Relaxed structures from a DFT study of Cl substituting for Al at the Σ5 (210)[001] symmetric tilt grain boundary in CsCl-type RuAl

They can include metastable forms and reference structures, such as a clean host or a free molecule. Learned potentials proposed many of the starting structures, and made any amorphous part.

A slab (Al101ClRu102, net moment 1.7 μB), relaxed in r2SCAN with the first 36 atoms held:
204
Lattice="8.9491 0 0 0 13.3405 0 0 0 34.93" pbc="T T F"
Al 1.495 3.651 14.6
Al 4.478 3.651 14.6
Al 7.461 3.651 14.6
Ru 0.003 8.196 14.879
Ru 2.986 8.196 14.879
Ru 5.969 8.196 14.879
Ru 0.003 1.522 14.97
Ru 2.986 1.522 14.97
Ru 5.969 1.522 14.97
Al 1.495 12.817 15.51
Al 4.478 12.817 15.51
Al 7.461 12.817 15.51
Ru 1.495 6.225 15.707
Ru 4.478 6.225 15.707
Ru 7.461 6.225 15.707
Ru 0.003 10.901 16.637
Ru 2.986 10.901 16.637
Ru 5.969 10.901 16.637
Al 1.495 8.833 16.731
Al 4.478 8.833 16.731
Al 7.461 8.833 16.731
Al 1.495 2.046 16.805
Al 4.478 2.046 16.805
Al 7.461 2.046 16.805
Ru 0.003 4.036 16.999
Ru 2.986 4.036 16.999
Ru 5.969 4.036 16.999
Al 1.495 5.83 18.106
Al 4.478 5.83 18.106
Al 7.461 5.83 18.106
Al 1.495 12.474 18.094
Al 4.478 12.474 18.094
Al 7.461 12.474 18.094
Ru 0.003 7.904 18.471
Ru 2.986 7.904 18.471
Ru 5.969 7.904 18.471
Cl 1.495 12.461 5.151
Al 1.495 7.334 6.504
Al 4.483 7.319 6.504
Al 7.455 7.319 6.504
Al 4.499 0.721 6.597
Al 7.44 0.721 6.598
Ru 0.003 5.44 7.024
Ru 2.986 5.44 7.023
Ru 5.97 5.416 7.029
Ru 0.038 12.198 6.958
Ru 2.952 12.198 6.959
Ru 5.97 12.159 7.054
Al 1.495 3.519 7.738
Al 4.43 3.487 7.745
Al 7.509 3.487 7.746
Al 4.426 10.236 7.692
Al 7.513 10.236 7.692
Al 1.495 10.19 7.778
Ru 5.969 8.257 8.249
Ru 0.076 1.508 8.35
Ru 2.912 1.508 8.347
Ru 0.001 8.216 8.271
Ru 2.989 8.216 8.271
Ru 5.969 1.572 8.367
Al 1.495 6.174 9.004
Al 4.487 6.178 9
Al 7.452 6.178 9
Al 1.495 12.802 8.982
Al 4.486 12.851 9.049
Al 7.453 12.851 9.048
Ru 0.007 4.184 9.706
Ru 2.983 4.184 9.705
Ru 5.969 4.171 9.689
Ru 2.994 10.865 9.681
Ru 5.97 10.853 9.667
Ru 8.945 10.865 9.681
Al 1.495 8.865 10.327
Al 4.478 8.869 10.319
Al 7.461 8.869 10.319
Al 4.458 2.23 10.417
Al 7.48 2.231 10.417
Al 1.495 2.254 10.462
Ru 0.009 0.227 10.99
Ru 2.981 0.227 10.991
Ru 5.97 0.229 11.008
Ru 0.002 6.854 10.975
Ru 2.988 6.854 10.975
Ru 5.97 6.859 10.971
Al 4.484 4.87 11.645
Al 7.456 4.87 11.645
Al 1.495 11.55 11.642
Al 4.483 11.55 11.644
Al 7.456 11.55 11.644
Al 1.495 4.875 11.656
Ru 0.002 9.561 12.336
Ru 2.988 9.561 12.336
Ru 5.969 9.559 12.334
Ru 2.993 2.961 12.477
Ru 5.97 2.957 12.469
Ru 8.947 2.961 12.477
Al 1.495 7.556 12.889
Al 4.478 7.555 12.89
Al 7.461 7.555 12.89
Al 1.495 0.889 12.958
Al 4.473 0.888 12.956
Al 7.466 0.888 12.956
Ru 0.005 12.207 13.642
Ru 2.985 12.207 13.642
Ru 5.969 12.208 13.647
Ru 0.003 5.592 13.729
Ru 2.987 5.592 13.729
Ru 5.97 5.593 13.726
Al 1.495 10.282 14.36
Al 4.479 10.283 14.36
Al 7.459 10.283 14.36
Ru 0.003 1.187 18.534
Ru 2.986 1.187 18.533
Ru 5.969 1.187 18.533
Al 1.495 3.24 19.197
Al 4.478 3.24 19.197
Al 7.461 3.24 19.197
Al 1.495 9.863 19.256
Al 4.479 9.863 19.254
Al 7.46 9.863 19.254
Ru 0.004 5.191 19.944
Ru 2.987 5.19 19.944
Ru 5.97 5.19 19.943
Ru 0.004 11.813 19.918
Ru 2.987 11.813 19.919
Ru 5.97 11.814 19.918
Al 1.495 0.503 20.577
Al 4.478 0.504 20.577
Al 7.461 0.504 20.577
Al 1.495 7.21 20.563
Al 4.478 7.21 20.562
Al 7.461 7.21 20.562
Ru 0.004 2.505 21.188
Ru 2.986 2.505 21.188
Ru 5.97 2.506 21.188
Ru 0.002 9.168 21.229
Ru 2.989 9.168 21.229
Ru 5.97 9.168 21.23
Al 1.495 4.488 21.914
Al 4.479 4.487 21.914
Al 7.46 4.487 21.914
Al 1.495 11.144 21.945
Al 4.479 11.144 21.946
Al 7.461 11.144 21.946
Ru 0.002 6.516 22.576
Ru 2.988 6.516 22.575
Ru 5.97 6.516 22.574
Ru 0.004 13.147 22.566
Ru 2.986 13.147 22.566
Ru 5.97 13.147 22.566
Al 1.495 1.827 23.182
Al 4.48 1.827 23.181
Al 7.46 1.827 23.181
Al 1.495 8.498 23.22
Al 4.483 8.495 23.232
Al 7.457 8.495 23.232
Ru 0.001 3.82 23.885
Ru 2.988 3.82 23.885
Ru 5.969 3.822 23.887
Ru 0.004 10.452 23.941
Ru 2.987 10.452 23.941
Ru 5.97 10.454 23.944
Al 1.495 5.826 24.502
Al 4.482 5.831 24.51
Al 7.457 5.831 24.51
Al 1.496 12.466 24.57
Al 4.479 12.463 24.568
Al 7.461 12.463 24.568
Ru 0.001 1.12 25.169
Ru 2.99 1.12 25.169
Ru 5.97 1.118 25.172
Ru 0.014 7.796 25.363
Ru 2.977 7.796 25.363
Ru 5.97 7.791 25.382
Al 1.496 3.06 25.828
Al 4.489 3.071 25.835
Al 7.452 3.071 25.835
Al 1.496 9.877 25.921
Al 4.478 9.861 25.924
Al 7.463 9.861 25.924
Ru 0.009 5.103 26.472
Ru 2.983 5.103 26.472
Ru 5.97 5.136 26.499
Ru 0.001 11.91 26.662
Ru 2.992 11.91 26.662
Ru 5.971 11.903 26.663
Al 1.496 0.567 27.178
Al 4.482 0.569 27.184
Al 7.459 0.569 27.184
Ru 1.496 7.078 27.326
Ru 4.419 7.084 27.335
Ru 7.521 7.084 27.335
Ru 0.005 2.544 27.848
Ru 2.987 2.544 27.848
Ru 5.971 2.546 27.858
Ru 0.022 9.133 27.889
Ru 2.971 9.133 27.889
Ru 5.971 9.09 27.878
Al 1.496 4.473 28.375
Al 4.473 4.476 28.381
Al 7.469 4.476 28.381
Al 4.485 11.037 28.425
Al 7.456 11.037 28.425
Al 1.496 11.072 28.432

A slab (Al101ClRu102, net moment 3.9 μB), relaxed in r2SCAN with the first 36 atoms held:
204
Lattice="8.9491 0 0 0 13.3405 0 0 0 34.93" pbc="T T F"
Al 1.495 3.651 14.6
Al 4.478 3.651 14.6
Al 7.461 3.651 14.6
Ru 0.003 8.196 14.879
Ru 2.986 8.196 14.879
Ru 5.969 8.196 14.879
Ru 0.003 1.522 14.97
Ru 2.986 1.522 14.97
Ru 5.969 1.522 14.97
Al 1.495 12.817 15.51
Al 4.478 12.817 15.51
Al 7.461 12.817 15.51
Ru 1.495 6.225 15.707
Ru 4.478 6.225 15.707
Ru 7.461 6.225 15.707
Ru 0.003 10.901 16.637
Ru 2.986 10.901 16.637
Ru 5.969 10.901 16.637
Al 1.495 8.833 16.731
Al 4.478 8.833 16.731
Al 7.461 8.833 16.731
Al 1.495 2.046 16.805
Al 4.478 2.046 16.805
Al 7.461 2.046 16.805
Ru 0.003 4.036 16.999
Ru 2.986 4.036 16.999
Ru 5.969 4.036 16.999
Al 1.495 5.83 18.106
Al 4.478 5.83 18.106
Al 7.461 5.83 18.106
Al 1.495 12.474 18.094
Al 4.478 12.474 18.094
Al 7.461 12.474 18.094
Ru 0.003 7.904 18.471
Ru 2.986 7.904 18.471
Ru 5.969 7.904 18.471
Al 1.494 0.699 6.54
Al 4.478 0.699 6.54
Al 7.461 0.699 6.54
Al 1.495 7.336 6.501
Al 4.478 7.336 6.501
Al 7.461 7.336 6.501
Ru 0.003 5.449 7.019
Ru 2.986 5.449 7.019
Ru 5.969 5.449 7.019
Ru 0.003 12.149 7.021
Ru 2.986 12.149 7.021
Ru 5.969 12.149 7.021
Al 1.495 3.527 7.738
Al 4.478 3.527 7.737
Al 7.461 3.527 7.738
Al 1.495 10.203 7.707
Al 4.478 10.203 7.707
Al 7.461 10.203 7.707
Ru 0.003 1.567 8.327
Ru 2.986 1.567 8.327
Ru 5.969 1.567 8.327
Ru 0.003 8.224 8.272
Ru 2.986 8.224 8.272
Ru 5.969 8.224 8.272
Al 1.495 6.177 9.002
Al 4.478 6.177 9.002
Al 7.461 6.177 9.002
Al 1.495 12.86 9.025
Al 4.478 12.86 9.025
Al 7.461 12.86 9.025
Ru 0.003 4.186 9.704
Ru 2.986 4.186 9.704
Ru 5.969 4.186 9.704
Ru 0.003 10.868 9.675
Ru 2.986 10.868 9.675
Ru 5.969 10.868 9.675
Al 1.495 8.877 10.322
Al 4.478 8.877 10.322
Al 7.461 8.877 10.322
Al 1.495 2.233 10.421
Al 4.478 2.233 10.421
Al 7.461 2.233 10.421
Ru 0.004 0.225 11
Ru 2.987 0.225 11
Ru 5.97 0.225 11
Ru 0.004 6.862 10.974
Ru 2.987 6.862 10.974
Ru 5.97 6.862 10.974
Al 7.461 4.877 11.65
Al 1.495 11.549 11.64
Al 4.478 11.549 11.641
Al 7.461 11.549 11.641
Al 1.495 4.877 11.65
Al 4.478 4.877 11.65
Ru 0.004 9.56 12.336
Ru 2.986 9.561 12.336
Ru 5.97 9.56 12.336
Ru 0.004 2.963 12.469
Ru 2.987 2.963 12.469
Ru 5.97 2.963 12.469
Al 1.495 7.555 12.891
Al 4.478 7.555 12.891
Al 7.461 7.555 12.891
Al 1.495 0.892 12.957
Al 4.478 0.892 12.957
Al 7.461 0.892 12.957
Ru 0.003 12.207 13.645
Ru 2.986 12.207 13.644
Ru 5.969 12.207 13.645
Ru 0.003 5.592 13.73
Ru 2.987 5.592 13.73
Ru 5.97 5.592 13.73
Al 1.495 10.282 14.361
Al 4.478 10.282 14.361
Al 7.461 10.282 14.361
Ru 0.003 1.188 18.535
Ru 2.986 1.188 18.536
Ru 5.969 1.189 18.536
Al 1.496 3.24 19.2
Al 4.476 3.239 19.199
Al 7.462 3.239 19.199
Al 4.479 9.865 19.25
Al 7.46 9.866 19.248
Al 1.495 9.863 19.253
Ru 0.005 5.193 19.942
Ru 2.987 5.192 19.943
Ru 5.968 5.189 19.938
Ru 0.004 11.813 19.916
Ru 2.986 11.815 19.917
Ru 5.969 11.815 19.918
Al 1.497 0.505 20.579
Al 4.475 0.504 20.582
Al 7.461 0.504 20.578
Al 1.497 7.206 20.569
Al 4.483 7.205 20.568
Al 7.457 7.205 20.566
Ru 0.005 2.507 21.192
Ru 2.985 2.509 21.198
Ru 5.968 2.504 21.192
Ru 2.991 9.166 21.221
Ru 5.972 9.168 21.225
Ru 8.948 9.165 21.223
Al 1.498 4.489 21.916
Al 4.481 4.487 21.912
Al 7.455 4.491 21.897
Al 1.497 11.141 21.944
Al 4.477 11.146 21.944
Al 7.461 11.144 21.945
Ru 2.996 6.51 22.589
Ru 5.971 6.503 22.588
Ru 8.946 6.51 22.581
Ru 0.006 13.145 22.562
Ru 2.983 13.149 22.574
Ru 5.968 13.147 22.567
Al 1.494 1.827 23.182
Al 4.481 1.825 23.186
Al 7.457 1.819 23.178
Al 1.492 8.496 23.196
Al 4.497 8.495 23.214
Al 7.449 8.492 23.228
Ru 2.998 3.831 23.897
Ru 5.981 3.827 23.888
Ru 8.927 3.831 23.872
Ru 0.005 10.445 23.938
Ru 2.988 10.445 23.935
Ru 5.969 10.457 23.94
Al 1.494 5.823 24.5
Al 4.476 5.818 24.556
Al 7.473 5.833 24.55
Al 7.46 12.444 24.566
Al 1.5 12.459 24.574
Al 4.473 12.458 24.574
Ru 2.997 1.128 25.185
Ru 5.975 1.1 25.185
Ru 8.933 1.101 25.167
Ru 0.026 7.799 25.334
Ru 2.982 7.809 25.308
Ru 5.958 7.784 25.367
Al 1.437 3.023 25.735
Al 4.532 3.064 25.818
Al 7.455 3.064 25.838
Al 7.455 9.84 25.918
Al 1.499 9.874 25.915
Al 4.483 9.857 25.919
Ru 0.089 5.048 26.534
Ru 5.987 5.135 26.527
Ru 2.904 4.972 26.559
Ru 2.998 11.896 26.667
Ru 5.971 11.904 26.679
Ru 8.94 11.885 26.661
Al 1.483 0.539 27.141
Al 4.456 0.594 27.203
Al 7.486 0.585 27.186
Ru 1.551 7.032 27.222
Ru 4.319 7.031 27.311
Ru 7.571 7.058 27.32
Ru 0.067 2.565 27.819
Ru 2.898 2.66 27.757
Ru 5.968 2.575 27.857
Ru 5.958 9.015 27.857
Ru 0.049 9.097 27.886
Ru 2.959 9.117 27.892
Al 4.518 4.532 28.424
Al 7.488 4.546 28.438
Al 4.492 10.998 28.422
Al 7.45 10.976 28.414
Al 1.491 11.065 28.432
Cl 8.829 3.685 30.039

A slab (Al101ClRu102, net moment 0.4 μB), relaxed in r2SCAN with the first 36 atoms held:
204
Lattice="8.9491 0 0 0 13.3405 0 0 0 34.93" pbc="T T F"
Al 1.495 3.651 14.6
Al 4.478 3.651 14.6
Al 7.461 3.651 14.6
Ru 0.003 8.196 14.879
Ru 2.986 8.196 14.879
Ru 5.969 8.196 14.879
Ru 0.003 1.522 14.97
Ru 2.986 1.522 14.97
Ru 5.969 1.522 14.97
Al 1.495 12.817 15.51
Al 4.478 12.817 15.51
Al 7.461 12.817 15.51
Ru 1.495 6.225 15.707
Ru 4.478 6.225 15.707
Ru 7.461 6.225 15.707
Ru 0.003 10.901 16.637
Ru 2.986 10.901 16.637
Ru 5.969 10.901 16.637
Al 1.495 8.833 16.731
Al 4.478 8.833 16.731
Al 7.461 8.833 16.731
Al 1.495 2.046 16.805
Al 4.478 2.046 16.805
Al 7.461 2.046 16.805
Ru 0.003 4.036 16.999
Ru 2.986 4.036 16.999
Ru 5.969 4.036 16.999
Al 1.495 5.83 18.106
Al 4.478 5.83 18.106
Al 7.461 5.83 18.106
Al 1.495 12.474 18.094
Al 4.478 12.474 18.094
Al 7.461 12.474 18.094
Ru 0.003 7.904 18.471
Ru 2.986 7.904 18.471
Ru 5.969 7.904 18.471
Al 1.495 0.699 6.54
Al 4.478 0.699 6.54
Al 7.461 0.699 6.54
Al 1.495 7.336 6.501
Al 4.478 7.336 6.501
Al 7.461 7.336 6.501
Ru 0.003 5.449 7.019
Ru 2.986 5.449 7.019
Ru 5.969 5.449 7.019
Ru 0.003 12.149 7.021
Ru 2.986 12.149 7.021
Ru 5.969 12.149 7.021
Al 1.495 3.527 7.738
Al 4.478 3.527 7.738
Al 7.461 3.527 7.738
Al 1.495 10.203 7.707
Al 4.478 10.203 7.707
Al 7.461 10.203 7.707
Ru 0.003 1.567 8.327
Ru 2.986 1.567 8.327
Ru 5.969 1.567 8.327
Ru 0.003 8.224 8.272
Ru 2.986 8.224 8.272
Ru 5.969 8.224 8.272
Al 1.495 6.177 9.002
Al 4.478 6.177 9.002
Al 7.461 6.177 9.002
Al 1.495 12.86 9.025
Al 4.478 12.86 9.025
Al 7.461 12.86 9.025
Ru 0.003 4.186 9.704
Ru 2.986 4.186 9.704
Ru 5.969 4.186 9.704
Ru 0.003 10.867 9.675
Ru 2.986 10.867 9.675
Ru 5.969 10.867 9.675
Al 1.495 8.877 10.322
Al 4.478 8.877 10.322
Al 7.461 8.877 10.322
Al 1.495 2.232 10.421
Al 4.478 2.232 10.421
Al 7.461 2.232 10.421
Ru 0.004 0.225 11
Ru 2.987 0.225 11
Ru 5.97 0.225 11
Ru 0.004 6.862 10.974
Ru 2.987 6.862 10.974
Ru 5.97 6.862 10.974
Al 1.495 11.549 11.64
Al 4.478 11.549 11.64
Al 7.461 11.549 11.64
Al 1.495 4.877 11.65
Al 4.478 4.877 11.65
Al 7.461 4.877 11.65
Ru 0.004 9.561 12.336
Ru 2.986 9.561 12.336
Ru 5.97 9.561 12.336
Ru 0.004 2.963 12.469
Ru 2.987 2.963 12.469
Ru 5.97 2.963 12.469
Al 1.495 7.555 12.891
Al 4.478 7.555 12.891
Al 7.461 7.555 12.891
Al 1.495 0.892 12.957
Al 4.478 0.892 12.957
Al 7.461 0.892 12.957
Ru 0.003 12.207 13.645
Ru 2.986 12.207 13.645
Ru 5.969 12.207 13.645
Ru 0.004 5.592 13.73
Ru 2.986 5.592 13.73
Ru 5.97 5.592 13.73
Al 1.495 10.282 14.361
Al 4.478 10.282 14.362
Al 7.461 10.282 14.362
Ru 0.004 1.188 18.531
Ru 2.986 1.188 18.531
Ru 5.969 1.189 18.532
Al 1.495 3.237 19.199
Al 4.482 3.238 19.2
Al 7.456 3.237 19.2
Al 1.495 9.864 19.257
Al 4.476 9.863 19.257
Al 7.463 9.863 19.258
Ru 0.003 5.186 19.944
Ru 2.987 5.186 19.944
Ru 5.97 5.189 19.948
Ru 0.004 11.818 19.919
Ru 2.986 11.818 19.919
Ru 5.97 11.815 19.914
Al 1.495 0.507 20.575
Al 4.48 0.508 20.57
Al 7.459 0.508 20.57
Al 1.495 7.207 20.563
Al 4.475 7.208 20.562
Al 7.464 7.208 20.563
Ru 2.992 2.505 21.191
Ru 5.969 2.505 21.204
Ru 8.946 2.505 21.191
Ru 0.007 9.166 21.232
Ru 2.984 9.166 21.232
Ru 5.969 9.164 21.227
Al 1.495 4.48 21.918
Al 4.475 4.482 21.926
Al 7.463 4.482 21.925
Al 1.496 11.144 21.936
Al 4.479 11.144 21.934
Al 7.459 11.144 21.934
Ru 0.007 6.507 22.576
Ru 2.983 6.507 22.575
Ru 5.969 6.51 22.573
Ru 2.994 13.155 22.56
Ru 5.969 13.156 22.554
Ru 8.945 13.156 22.561
Al 1.496 1.82 23.166
Al 4.463 1.815 23.21
Al 7.473 1.815 23.209
Al 1.497 8.487 23.237
Al 4.473 8.487 23.219
Al 7.465 8.489 23.214
Ru 0.013 3.799 23.895
Ru 2.977 3.802 23.897
Ru 5.968 3.808 23.903
Ru 2.997 10.447 23.928
Ru 8.943 10.448 23.927
Ru 5.969 10.45 23.929
Al 1.496 5.832 24.514
Al 4.477 5.824 24.501
Al 7.46 5.822 24.497
Al 1.497 12.437 24.493
Al 4.495 12.48 24.54
Al 7.442 12.481 24.54
Ru 0.082 1.081 25.235
Ru 2.907 1.08 25.237
Ru 5.968 1.138 25.192
Ru 3.008 7.791 25.382
Ru 5.975 7.806 25.352
Ru 8.927 7.793 25.373
Al 4.427 3.055 25.843
Al 7.508 3.05 25.84
Al 1.5 3.107 25.895
Al 1.494 9.832 25.899
Al 4.473 9.888 25.913
Al 7.47 9.897 25.911
Ru 5.971 5.083 26.475
Ru 8.927 5.135 26.472
Ru 3.01 5.151 26.486
Ru 0.055 11.937 26.566
Ru 2.942 11.928 26.568
Ru 5.968 11.926 26.644
Al 4.465 0.566 27.199
Al 7.47 0.566 27.197
Ru 1.468 7.1 27.344
Ru 4.59 7.093 27.335
Ru 7.377 7.09 27.33
Ru 5.969 2.539 27.821
Ru 0.067 2.514 27.921
Ru 2.926 2.519 27.927
Ru 2.999 9.103 27.859
Ru 8.932 9.126 27.863
Ru 5.98 9.193 27.878
Al 1.491 4.575 28.336
Al 4.452 4.427 28.362
Al 7.491 4.423 28.357
Al 1.499 11.052 28.39
Al 4.418 11.097 28.374
Al 7.522 11.117 28.375
Cl 1.495 1.122 29.245
